Relaxed structures from a DFT study of Hf(OEt)4 adsorbed on β-Si3N4(0001) with 6.0 F and 6.0 NH per nm²

They can include metastable forms and reference structures, such as a clean host or a free molecule. Learned potentials proposed many of the starting structures, and made any amorphous part.

A slab (C8F9H47HfN60O4Si45), relaxed in r2SCAN+rVV10 with the first 60 atoms held:
174
Lattice="13.1581 0 0 -6.5791 11.3953 0 0 0 32" pbc="T T F"
H 10.907 0.976 5
H 6.859 1.361 5
H 1.971 1.461 5
H 4.328 4.775 5
H 0.28 5.159 5
H 8.55 5.26 5
H -2.251 8.573 5
H 6.859 8.957 5
H 1.971 9.058 5
H 4.546 1.866 5.36
H -0.657 2.727 5.36
H 9.268 3.005 5.359
H -2.033 5.664 5.36
H 5.922 6.525 5.36
H 2.689 6.803 5.359
H 4.546 9.463 5.36
H -0.657 10.323 5.36
H -3.89 10.602 5.359
N 8.772 0 6.197
Si 10.487 0.212 6.197
Si 7.731 1.379 6.197
Si 1.52 2.207 6.197
N -0.203 2.392 6.197
N 4.609 2.426 6.197
N 8.752 2.779 6.197
N 2.193 3.798 6.197
Si 3.908 4.011 6.197
Si 1.152 5.177 6.197
Si 8.099 6.006 6.197
N -1.97 6.225 6.197
N 6.376 6.191 6.197
N 2.173 6.577 6.197
N -4.386 7.597 6.197
Si -2.672 7.809 6.197
Si 7.731 8.975 6.197
Si 1.52 9.804 6.197
N -0.203 9.989 6.197
N 4.609 10.023 6.197
N -4.406 10.375 6.197
N 4.386 0 7.649
N 10.985 1.02 7.649
N 1.97 1.372 7.649
N 6.782 1.406 7.649
Si 5.059 1.591 7.649
Si -1.152 2.42 7.649
Si 9.251 3.586 7.649
N -2.193 3.799 7.649
N 4.406 4.818 7.649
N 0.203 5.205 7.649
N 8.549 5.171 7.649
Si -1.52 5.389 7.649
Si 5.427 6.218 7.649
Si 2.672 7.384 7.649
N 4.386 7.597 7.649
N -2.173 8.617 7.649
N 1.97 8.969 7.649
N 6.782 9.003 7.649
Si 5.059 9.188 7.649
Si -1.152 10.017 7.649
Si -3.908 11.183 7.649
N 8.772 0 9.105
Si 10.489 0.202 9.093
Si 7.738 1.384 9.088
Si 1.511 2.209 9.093
N -0.219 2.387 9.104
N 4.623 2.415 9.108
N 8.754 2.793 9.104
N 2.193 3.797 9.105
Si 3.91 3.999 9.092
Si 1.16 5.183 9.092
Si 8.089 6.011 9.091
N -1.958 6.214 9.104
N 6.361 6.186 9.104
N 2.177 6.592 9.103
N -4.385 7.597 9.104
Si -2.668 7.801 9.093
Si 7.74 8.983 9.092
Si 1.508 9.806 9.092
N -0.219 9.982 9.106
N 4.624 10.014 9.105
N -4.402 10.391 9.104
N 10.949 1.029 10.537
N 1.994 1.395 10.536
N 6.792 1.37 10.533
N 4.367 4.83 10.533
N 0.213 5.169 10.536
N 8.572 5.196 10.534
N -2.208 8.624 10.537
N 2.005 8.997 10.531
N 6.795 8.969 10.537
Si 5.069 1.59 10.584
Si -1.163 2.408 10.568
Si 9.244 3.604 10.567
Si -1.503 5.389 10.57
Si 5.416 6.203 10.57
Si 2.667 7.4 10.569
Si 5.079 9.186 10.57
Si -1.156 10.001 10.582
Si -3.91 11.196 10.572
N 10.963 3.799 10.673
N 4.389 7.597 10.677
N -2.19 11.393 10.674
Si 7.748 1.34 11.95
N -0.143 2.36 11.941
N 8.686 2.744 11.944
N 6.438 6.145 11.946
N -1.968 6.298 11.946
N 2.106 6.541 11.942
N -0.133 9.94 11.949
N 4.624 10.099 11.947
N -4.465 10.338 11.947
Si 10.473 0.228 11.983
Si 1.544 2.214 11.981
N 4.61 2.5 11.955
Si 3.888 4.026 11.978
Si 1.149 5.146 11.98
Si 8.125 6.015 11.978
Si -2.696 7.827 11.98
Si 7.729 8.948 11.982
Si 1.548 9.807 11.98
N 2.193 3.796 12.137
N 8.77 7.593 12.132
N 2.201 11.391 12.139
H -0.609 2.591 12.809
H 9.146 3.006 12.807
H -1.952 5.77 12.809
H 5.972 6.399 12.808
H 2.563 6.814 12.804
H 4.631 9.568 12.809
H -4.002 10.609 12.807
H 4.624 2.032 12.866
H -0.542 10.178 12.858
F 6.757 1.326 13.227
F 4.338 4.889 13.245
F 8.631 5.193 13.249
F 2.099 8.982 13.231
F 10.926 1.076 13.258
F 2.01 1.384 13.255
F 0.193 5.129 13.26
F -2.25 8.665 13.257
F 6.77 8.919 13.257
H -0.031 8.433 14.582
H 3.042 3.103 14.81
O -0.224 10.461 14.776
O 4.705 1.907 14.859
H 9.571 2.806 15.052
C -0.139 9.179 15.377
Hf 6.253 0.887 15.531
C 3.709 2.645 15.547
H 7.744 4.459 15.55
O 7.932 1.804 15.748
H 4.928 4.398 15.819
H 1.964 9.321 15.815
H -1.078 8.961 15.9
C 8.957 2.73 15.961
H 3.101 1.96 16.151
C 8.406 4.091 16.335
C 1.033 9.091 16.335
C 4.323 3.72 16.423
H 9.215 4.814 16.466
H 9.62 2.354 16.752
H 1.11 8.085 16.755
H 3.545 4.302 16.923
H 4.96 3.275 17.193
H 0.911 9.795 17.162
O 5.697 0.532 17.322
H 7.841 4.031 17.267
C 5.788 0.483 18.719
H 7.939 0.626 18.789
H 7.104 2.178 18.917
H -0.836 10.829 19.039
H 4.915 0.989 19.148
C 7.068 1.128 19.214
H 7.13 1.074 20.303

A slab (C8F9H47HfN60O4Si45), relaxed in r2SCAN+rVV10 with the first 60 atoms held:
174
Lattice="13.1581 0 0 -6.5791 11.3953 0 0 0 32" pbc="T T F"
H 10.907 0.976 5
H 6.859 1.361 5
H 1.971 1.461 5
H 4.328 4.775 5
H 0.28 5.159 5
H 8.55 5.26 5
H -2.251 8.573 5
H 6.859 8.957 5
H 1.971 9.058 5
H 4.546 1.866 5.36
H -0.657 2.727 5.36
H 9.268 3.005 5.359
H -2.033 5.664 5.36
H 5.922 6.525 5.36
H 2.689 6.803 5.359
H 4.546 9.463 5.36
H -0.657 10.323 5.36
H -3.89 10.602 5.359
N 8.772 0 6.197
Si 10.487 0.212 6.197
Si 7.731 1.379 6.197
Si 1.52 2.207 6.197
N -0.203 2.392 6.197
N 4.609 2.426 6.197
N 8.752 2.779 6.197
N 2.193 3.798 6.197
Si 3.908 4.011 6.197
Si 1.152 5.177 6.197
Si 8.099 6.006 6.197
N -1.97 6.225 6.197
N 6.376 6.191 6.197
N 2.173 6.577 6.197
N -4.386 7.597 6.197
Si -2.672 7.809 6.197
Si 7.731 8.975 6.197
Si 1.52 9.804 6.197
N -0.203 9.989 6.197
N 4.609 10.023 6.197
N -4.406 10.375 6.197
N 4.386 0 7.649
N 10.985 1.02 7.649
N 1.97 1.372 7.649
N 6.782 1.406 7.649
Si 5.059 1.591 7.649
Si -1.152 2.42 7.649
Si 9.251 3.586 7.649
N -2.193 3.799 7.649
N 4.406 4.818 7.649
N 0.203 5.205 7.649
N 8.549 5.171 7.649
Si -1.52 5.389 7.649
Si 5.427 6.218 7.649
Si 2.672 7.384 7.649
N 4.386 7.597 7.649
N -2.173 8.617 7.649
N 1.97 8.969 7.649
N 6.782 9.003 7.649
Si 5.059 9.188 7.649
Si -1.152 10.017 7.649
Si -3.908 11.183 7.649
N 8.771 0.001 9.104
Si 10.487 0.203 9.092
Si 7.737 1.387 9.094
Si 1.51 2.212 9.084
N -0.219 2.387 9.106
N 4.623 2.416 9.106
N 8.756 2.794 9.104
N 2.192 3.8 9.103
Si 3.911 3.999 9.091
Si 1.159 5.185 9.093
Si 8.09 6.01 9.092
N -1.957 6.214 9.105
N 6.362 6.185 9.102
N 2.174 6.594 9.104
N -4.385 7.597 9.105
Si -2.668 7.8 9.093
Si 7.74 8.983 9.091
Si 1.508 9.809 9.092
N -0.219 9.985 9.105
N 4.62 10.013 9.103
N -4.402 10.392 9.107
N 10.949 1.028 10.536
N 2.003 1.402 10.523
N 6.793 1.375 10.539
N 4.366 4.833 10.53
N 0.214 5.171 10.539
N 8.575 5.196 10.537
N -2.207 8.627 10.537
N 1.992 8.997 10.537
N 6.791 8.962 10.53
Si 5.076 1.596 10.583
Si -1.163 2.403 10.574
Si 9.245 3.601 10.572
Si -1.504 5.386 10.571
Si 5.417 6.206 10.567
Si 2.665 7.404 10.569
Si 5.077 9.185 10.568
Si -1.163 10.008 10.573
Si -3.913 11.194 10.581
N 4.387 0.004 10.677
N -2.192 3.796 10.676
N 4.386 7.598 10.672
Si 1.546 2.246 11.938
N -0.136 2.34 11.947
N 8.691 2.744 11.948
N 6.44 6.15 11.941
N -1.972 6.296 11.944
N 2.106 6.552 11.945
N -0.142 9.955 11.948
N 4.613 10.096 11.942
Si 10.464 0.227 11.979
Si 7.728 1.351 11.983
N 4.619 2.513 11.953
Si 3.891 4.036 11.978
Si 1.147 5.161 11.984
Si 8.127 6.017 11.98
Si -2.693 7.828 11.982
Si 7.723 8.949 11.976
Si 1.544 9.816 11.982
N -4.475 10.338 11.952
N 8.774 -0.001 12.133
N 2.194 3.809 12.135
N -4.386 7.598 12.136
H -0.575 2.535 12.84
H 9.151 3.013 12.809
H -1.95 5.772 12.81
H 5.976 6.415 12.802
H 2.558 6.829 12.807
H 4.65 9.575 12.81
H -0.607 10.23 12.806
H 4.608 2.027 12.851
H -4.098 10.612 12.861
F 2.111 1.367 13.173
F 4.33 4.927 13.227
F 6.747 8.907 13.239
F 10.927 1.067 13.254
F 6.777 1.321 13.26
F 0.195 5.148 13.263
F 8.62 5.2 13.26
F -2.217 8.652 13.26
F 2.045 8.999 13.258
H -1.478 3.606 14.508
H 5.804 3.337 14.657
H -4.305 8.796 14.802
O 4.111 2.209 14.865
O -4.19 10.832 14.966
O 0.831 2.418 15.283
Hf 2.458 1.338 15.478
C 5.166 2.946 15.457
H 11.345 2.291 15.645
C -1.401 3.297 15.553
C -4.255 9.563 15.582
H 4.046 4.767 15.7
H 0.448 4.342 15.879
H -2.133 9.379 15.885
C 0.044 3.331 16.012
H 5.784 2.268 16.059
H -2.008 3.983 16.149
H -5.182 9.484 16.165
C 4.642 4.086 16.308
C -3.052 9.303 16.468
H 5.469 4.648 16.749
H -3.103 8.3 16.898
H 0.097 3.094 17.085
H 4.016 3.707 17.12
H -3.013 10.027 17.284
O 2.698 1.281 17.364
H 4.978 0.287 18.351
H 5.007 2.046 18.532
C 3.044 1.168 18.717
C 4.549 1.127 18.9
H 2.588 0.258 19.124
H 2.618 2.017 19.265
H 4.801 1.015 19.956

A slab (C8F9H47HfN60O4Si45), relaxed in r2SCAN+rVV10 with the first 60 atoms held:
174
Lattice="13.1581 0 0 -6.5791 11.3953 0 0 0 32" pbc="T T F"
H 10.907 0.976 5
H 6.859 1.361 5
H 1.971 1.461 5
H 4.328 4.775 5
H 0.28 5.159 5
H 8.55 5.26 5
H -2.251 8.573 5
H 6.859 8.957 5
H 1.971 9.058 5
H 4.546 1.866 5.36
H -0.657 2.727 5.36
H 9.268 3.005 5.359
H -2.033 5.664 5.36
H 5.922 6.525 5.36
H 2.689 6.803 5.359
H 4.546 9.463 5.36
H -0.657 10.323 5.36
H -3.89 10.602 5.359
N 8.772 0 6.197
Si 10.487 0.212 6.197
Si 7.731 1.379 6.197
Si 1.52 2.207 6.197
N -0.203 2.392 6.197
N 4.609 2.426 6.197
N 8.752 2.779 6.197
N 2.193 3.798 6.197
Si 3.908 4.011 6.197
Si 1.152 5.177 6.197
Si 8.099 6.006 6.197
N -1.97 6.225 6.197
N 6.376 6.191 6.197
N 2.173 6.577 6.197
N -4.386 7.597 6.197
Si -2.672 7.809 6.197
Si 7.731 8.975 6.197
Si 1.52 9.804 6.197
N -0.203 9.989 6.197
N 4.609 10.023 6.197
N -4.406 10.375 6.197
N 4.386 0 7.649
N 10.985 1.02 7.649
N 1.97 1.372 7.649
N 6.782 1.406 7.649
Si 5.059 1.591 7.649
Si -1.152 2.42 7.649
Si 9.251 3.586 7.649
N -2.193 3.799 7.649
N 4.406 4.818 7.649
N 0.203 5.205 7.649
N 8.549 5.171 7.649
Si -1.52 5.389 7.649
Si 5.427 6.218 7.649
Si 2.672 7.384 7.649
N 4.386 7.597 7.649
N -2.173 8.617 7.649
N 1.97 8.969 7.649
N 6.782 9.003 7.649
Si 5.059 9.188 7.649
Si -1.152 10.017 7.649
Si -3.908 11.183 7.649
N 8.771 0.001 9.104
Si 10.487 0.202 9.092
Si 7.737 1.386 9.093
Si 1.51 2.213 9.083
N -0.219 2.387 9.105
N 4.624 2.417 9.107
N 8.756 2.794 9.104
N 2.193 3.8 9.103
Si 3.911 4 9.094
Si 1.16 5.185 9.092
Si 8.089 6.009 9.093
N -1.958 6.214 9.104
N 6.361 6.184 9.104
N 2.175 6.594 9.105
N -4.385 7.596 9.105
Si -2.669 7.8 9.092
Si 7.739 8.983 9.093
Si 1.509 9.809 9.092
N -0.219 9.985 9.104
N 4.62 10.013 9.104
N -4.402 10.391 9.107
N 10.949 1.027 10.537
N 2.001 1.4 10.52
N 6.793 1.375 10.538
N 4.367 4.831 10.535
N 0.214 5.17 10.538
N 8.575 5.196 10.537
N -2.207 8.627 10.535
N 1.993 8.997 10.537
N 6.791 8.962 10.534
Si 5.075 1.596 10.583
Si -1.163 2.403 10.573
Si 9.245 3.601 10.571
Si -1.503 5.386 10.569
Si 5.416 6.205 10.569
Si 2.665 7.403 10.57
Si 5.078 9.185 10.57
Si -1.163 10.008 10.572
Si -3.913 11.193 10.581
N 4.387 0.004 10.676
N -2.191 3.796 10.675
N 4.385 7.597 10.674
Si 1.547 2.244 11.935
N -0.135 2.341 11.947
N 8.69 2.744 11.947
N 6.44 6.149 11.943
N -1.971 6.295 11.941
N 2.105 6.551 11.947
N -0.142 9.957 11.947
N 4.616 10.097 11.945
Si 10.466 0.227 11.981
Si 7.729 1.35 11.98
N 4.619 2.511 11.955
Si 3.891 4.036 11.988
Si 1.146 5.159 11.984
Si 8.126 6.016 11.981
Si -2.693 7.827 11.978
Si 7.726 8.949 11.98
Si 1.544 9.816 11.983
N -4.47 10.335 11.951
N 8.775 0 12.135
N 2.193 3.807 12.138
N -4.385 7.596 12.137
H 4.589 2.015 12.846
H -0.571 2.562 12.835
H 9.146 3.017 12.809
H -1.944 5.773 12.808
H 5.974 6.402 12.806
H 2.562 6.823 12.808
H 4.654 9.576 12.813
H -0.608 10.227 12.805
H -4.084 10.602 12.859
F 2.127 1.357 13.156
F 4.329 4.923 13.238
F 6.757 8.91 13.248
F 10.927 1.07 13.256
F 6.776 1.321 13.258
F 0.188 5.142 13.258
F 8.621 5.198 13.259
F -2.214 8.651 13.254
F 2.043 8.999 13.259
H 5.794 3.25 14.682
O 4.005 2.288 14.903
H -4.184 8.788 14.961
O -4.142 10.834 14.964
O 0.69 2.299 15.197
H -0.587 3.886 15.295
H 11.818 2.29 15.429
Hf 2.375 1.343 15.468
C 5.141 2.897 15.487
H -1.88 9.517 15.59
C -0.469 2.886 15.73
C -4.03 9.612 15.667
H 6.214 1.06 15.807
H 4.826 3.781 16.057
C -2.676 9.475 16.335
C 5.896 1.932 16.379
H -4.831 9.544 16.416
H 6.784 2.412 16.797
H -2.601 8.521 16.863
H -2.52 10.281 17.056
H 5.265 1.597 17.205
C -0.415 2.991 17.243
O 2.527 1.259 17.361
H -1.323 3.462 17.627
H 0.443 3.591 17.553
H -0.322 2.001 17.695
C 2.498 1.168 18.757
H -4.261 10.415 18.836
H -5.807 11.275 18.84
H 3.528 1.189 19.136
H 1.984 2.049 19.16
C -4.78 11.297 19.211
H -4.807 11.246 20.301

A slab (C8F9H47HfN60O4Si45), relaxed in r2SCAN+rVV10 with the first 60 atoms held:
174
Lattice="13.1581 0 0 -6.5791 11.3953 0 0 0 32" pbc="T T F"
H 10.907 0.976 5
H 6.859 1.361 5
H 1.971 1.461 5
H 4.328 4.775 5
H 0.28 5.159 5
H 8.55 5.26 5
H -2.251 8.573 5
H 6.859 8.957 5
H 1.971 9.058 5
H 4.546 1.866 5.36
H -0.657 2.727 5.36
H 9.268 3.005 5.359
H -2.033 5.664 5.36
H 5.922 6.525 5.36
H 2.689 6.803 5.359
H 4.546 9.463 5.36
H -0.657 10.323 5.36
H -3.89 10.602 5.359
N 8.772 0 6.197
Si 10.487 0.212 6.197
Si 7.731 1.379 6.197
Si 1.52 2.207 6.197
N -0.203 2.392 6.197
N 4.609 2.426 6.197
N 8.752 2.779 6.197
N 2.193 3.798 6.197
Si 3.908 4.011 6.197
Si 1.152 5.177 6.197
Si 8.099 6.006 6.197
N -1.97 6.225 6.197
N 6.376 6.191 6.197
N 2.173 6.577 6.197
N -4.386 7.597 6.197
Si -2.672 7.809 6.197
Si 7.731 8.975 6.197
Si 1.52 9.804 6.197
N -0.203 9.989 6.197
N 4.609 10.023 6.197
N -4.406 10.375 6.197
N 4.386 0 7.649
N 10.985 1.02 7.649
N 1.97 1.372 7.649
N 6.782 1.406 7.649
Si 5.059 1.591 7.649
Si -1.152 2.42 7.649
Si 9.251 3.586 7.649
N -2.193 3.799 7.649
N 4.406 4.818 7.649
N 0.203 5.205 7.649
N 8.549 5.171 7.649
Si -1.52 5.389 7.649
Si 5.427 6.218 7.649
Si 2.672 7.384 7.649
N 4.386 7.597 7.649
N -2.173 8.617 7.649
N 1.97 8.969 7.649
N 6.782 9.003 7.649
Si 5.059 9.188 7.649
Si -1.152 10.017 7.649
Si -3.908 11.183 7.649
N 8.774 0 9.103
Si 10.49 0.202 9.093
Si 7.74 1.384 9.083
Si 1.51 2.21 9.093
N -0.219 2.386 9.105
N 4.621 2.415 9.107
N 8.756 2.794 9.106
N 2.192 3.797 9.105
Si 3.909 3.999 9.092
Si 1.159 5.183 9.093
Si 8.089 6.011 9.092
N -1.958 6.214 9.105
N 6.361 6.186 9.104
N 2.175 6.592 9.103
N -4.385 7.598 9.104
Si -2.668 7.8 9.093
Si 7.74 8.983 9.092
Si 1.508 9.806 9.093
N -0.219 9.981 9.106
N 4.623 10.013 9.104
N -4.402 10.392 9.105
N 10.951 1.027 10.539
N 1.996 1.397 10.537
N 6.792 1.361 10.52
N 4.365 4.832 10.532
N 0.212 5.17 10.537
N 8.574 5.199 10.536
N -2.206 8.623 10.538
N 1.999 8.995 10.534
N 6.795 8.969 10.537
Si 5.072 1.589 10.581
Si -1.163 2.407 10.571
Si 9.242 3.605 10.574
Si -1.504 5.387 10.571
Si 5.415 6.204 10.568
Si 2.664 7.4 10.569
Si 5.078 9.183 10.568
Si -1.156 10.001 10.582
Si -3.91 11.197 10.572
N 10.963 3.798 10.675
N 4.386 7.596 10.671
N -2.19 11.392 10.677
Si 7.754 1.337 11.932
N -0.14 2.358 11.944
N 8.672 2.747 11.945
N 6.435 6.151 11.943
N -1.97 6.295 11.948
N 2.105 6.543 11.944
N 4.62 10.091 11.945
N -4.467 10.34 11.947
Si 10.476 0.224 11.984
Si 1.547 2.217 11.981
N 4.611 2.504 11.952
Si 3.888 4.03 11.979
Si 1.147 5.148 11.982
Si 8.12 6.018 11.979
Si -2.696 7.824 11.979
Si 7.727 8.949 11.982
Si 1.55 9.805 11.986
N -0.135 9.939 11.955
N 2.193 3.799 12.138
N 8.77 7.596 12.133
N 2.202 11.389 12.135
H -0.605 2.6 12.81
H 9.049 3.024 12.845
H -1.973 5.76 12.808
H 5.965 6.372 12.811
H 2.562 6.816 12.805
H 4.631 9.561 12.807
H -0.554 10.209 12.845
H -4 10.608 12.805
H 4.666 2.044 12.861
F 6.699 1.281 13.159
F 4.338 4.89 13.246
F 2.094 8.986 13.241
F 10.947 1.053 13.26
F 2.025 1.394 13.259
F 0.191 5.127 13.26
F 8.615 5.199 13.253
F -2.244 8.667 13.254
F 6.772 8.925 13.259
H 10.556 3.353 14.404
H -0.074 8.549 14.681
O -0.06 10.577 14.939
O 4.973 2.049 14.991
H 3.198 3.063 14.952
O 8.355 1.944 15.106
C 10.234 3.427 15.446
Hf 6.618 1.069 15.457
H 9.576 4.292 15.539
C -0.105 9.278 15.498
H 2.75 0.726 15.71
C 3.856 2.573 15.679
H -2.246 9.219 15.712
H 10.195 1.301 15.757
C 9.521 2.159 15.874
H -2.035 3.591 16.06
H 0.791 9.115 16.11
C -1.356 9.076 16.327
C 3.092 1.488 16.412
H 4.188 3.348 16.382
H -1.384 8.065 16.74
H 2.217 1.905 16.918
H 9.261 2.229 16.94
H 3.728 1.01 17.162
H -1.384 9.787 17.155
O 6.601 1.055 17.36
C 6.617 1.204 18.753
H 5.925 2.008 19.032
H 7.621 1.516 19.065
H 0.321 10.502 19.161
H -1.37 11.024 19.195
C -0.349 11.312 19.453
H 6.287 0.042 20.536

A slab (C8F9H47HfN60O4Si45), relaxed in r2SCAN+rVV10 with the first 60 atoms held:
174
Lattice="13.1581 0 0 -6.5791 11.3953 0 0 0 32" pbc="T T F"
H 10.907 0.976 5
H 6.859 1.361 5
H 1.971 1.461 5
H 4.328 4.775 5
H 0.28 5.159 5
H 8.55 5.26 5
H -2.251 8.573 5
H 6.859 8.957 5
H 1.971 9.058 5
H 4.546 1.866 5.36
H -0.657 2.727 5.36
H 9.268 3.005 5.359
H -2.033 5.664 5.36
H 5.922 6.525 5.36
H 2.689 6.803 5.359
H 4.546 9.463 5.36
H -0.657 10.323 5.36
H -3.89 10.602 5.359
N 8.772 0 6.197
Si 10.487 0.212 6.197
Si 7.731 1.379 6.197
Si 1.52 2.207 6.197
N -0.203 2.392 6.197
N 4.609 2.426 6.197
N 8.752 2.779 6.197
N 2.193 3.798 6.197
Si 3.908 4.011 6.197
Si 1.152 5.177 6.197
Si 8.099 6.006 6.197
N -1.97 6.225 6.197
N 6.376 6.191 6.197
N 2.173 6.577 6.197
N -4.386 7.597 6.197
Si -2.672 7.809 6.197
Si 7.731 8.975 6.197
Si 1.52 9.804 6.197
N -0.203 9.989 6.197
N 4.609 10.023 6.197
N -4.406 10.375 6.197
N 4.386 0 7.649
N 10.985 1.02 7.649
N 1.97 1.372 7.649
N 6.782 1.406 7.649
Si 5.059 1.591 7.649
Si -1.152 2.42 7.649
Si 9.251 3.586 7.649
N -2.193 3.799 7.649
N 4.406 4.818 7.649
N 0.203 5.205 7.649
N 8.549 5.171 7.649
Si -1.52 5.389 7.649
Si 5.427 6.218 7.649
Si 2.672 7.384 7.649
N 4.386 7.597 7.649
N -2.173 8.617 7.649
N 1.97 8.969 7.649
N 6.782 9.003 7.649
Si 5.059 9.188 7.649
Si -1.152 10.017 7.649
Si -3.908 11.183 7.649
N 8.772 0 9.104
Si 10.489 0.201 9.09
Si 7.738 1.386 9.091
Si 1.509 2.211 9.094
N -0.219 2.386 9.104
N 4.621 2.415 9.105
N 8.757 2.794 9.105
N 2.192 3.798 9.113
Si 3.909 3.999 9.091
Si 1.16 5.185 9.092
Si 8.089 6.01 9.092
N -1.957 6.215 9.104
N 6.36 6.184 9.104
N 2.175 6.593 9.104
N -4.386 7.598 9.105
Si -2.669 7.8 9.093
Si 7.739 8.984 9.093
Si 1.509 9.807 9.091
N -0.219 9.987 9.104
N 4.62 10.011 9.104
N -4.404 10.394 9.106
N 10.955 1.027 10.533
N 1.995 1.405 10.541
N 6.791 1.377 10.534
N 4.364 4.827 10.529
N 0.215 5.165 10.534
N 8.579 5.198 10.534
N -2.209 8.632 10.535
N 1.992 8.991 10.533
N 6.79 8.966 10.535
Si 5.074 1.599 10.58
Si -1.159 2.406 10.572
Si 9.245 3.602 10.572
Si -1.501 5.387 10.57
Si 5.415 6.202 10.571
Si 2.659 7.394 10.578
Si 5.073 9.18 10.569
Si -1.162 10.009 10.571
Si -3.914 11.202 10.573
N 4.387 0.007 10.682
N -2.192 3.797 10.679
N 4.381 7.592 10.678
N -0.139 2.355 11.948
N 8.682 2.748 11.949
N 6.447 6.154 11.938
N -1.974 6.304 11.938
N -0.139 9.947 11.946
N 4.612 10.093 11.943
N -4.472 10.338 11.942
Si 10.464 0.224 11.97
Si 7.728 1.349 11.973
Si 1.547 2.213 11.993
N 4.615 2.518 11.955
Si 3.888 4.045 11.987
Si 1.135 5.148 11.989
Si 8.132 6.019 11.978
N 2.093 6.541 11.953
Si -2.695 7.834 11.979
Si 7.723 8.947 11.98
Si 1.549 9.816 11.974
N 8.773 0.001 12.118
N -4.385 7.601 12.135
N 2.192 3.8 12.206
H 4.563 2.006 12.83
H -0.584 2.683 12.798
H 9.137 3.018 12.812
H -1.952 5.78 12.804
H 5.978 6.382 12.806
H 2.598 6.723 12.817
H 4.605 9.558 12.803
H -0.599 10.219 12.806
H -4.044 10.632 12.812
F 10.911 1.064 13.248
F 6.77 1.297 13.246
F 2.048 1.357 13.239
F 4.35 4.998 13.176
F 0.096 5.086 13.2
F 2.072 9.016 13.248
F 8.634 5.201 13.254
F -2.23 8.666 13.258
F 6.768 8.928 13.257
H 6.413 3.677 14.211
H 0.827 7.233 14.419
H -1.772 3.502 14.549
H -0.413 1.376 14.787
O 3.938 2.966 15.008
O 2.188 5.803 14.974
H 5.458 1.623 15.293
C 6.258 3.621 15.289
C 1.336 6.878 15.322
O 0.709 2.973 15.388
C -1.696 2.964 15.498
C -0.415 2.152 15.56
H 10.592 2.312 15.592
C 5.166 2.624 15.627
Hf 2.348 3.945 15.598
H 5.994 4.618 15.649
H 1.952 7.708 15.689
H 7.2 3.324 15.756
H -0.319 5.67 15.988
H -1.721 3.701 16.302
C 0.301 6.489 16.361
H -0.347 1.644 16.53
H -0.354 7.334 16.587
H 5.027 2.578 16.716
H 0.78 6.173 17.291
O 2.619 4.065 17.484
H 0.117 3.709 18.38
H 1.053 2.236 18.67
C 2.199 4.054 18.821
C 0.911 3.27 18.988
H 2.062 5.088 19.162
H 2.994 3.614 19.434
H 0.589 3.272 20.031
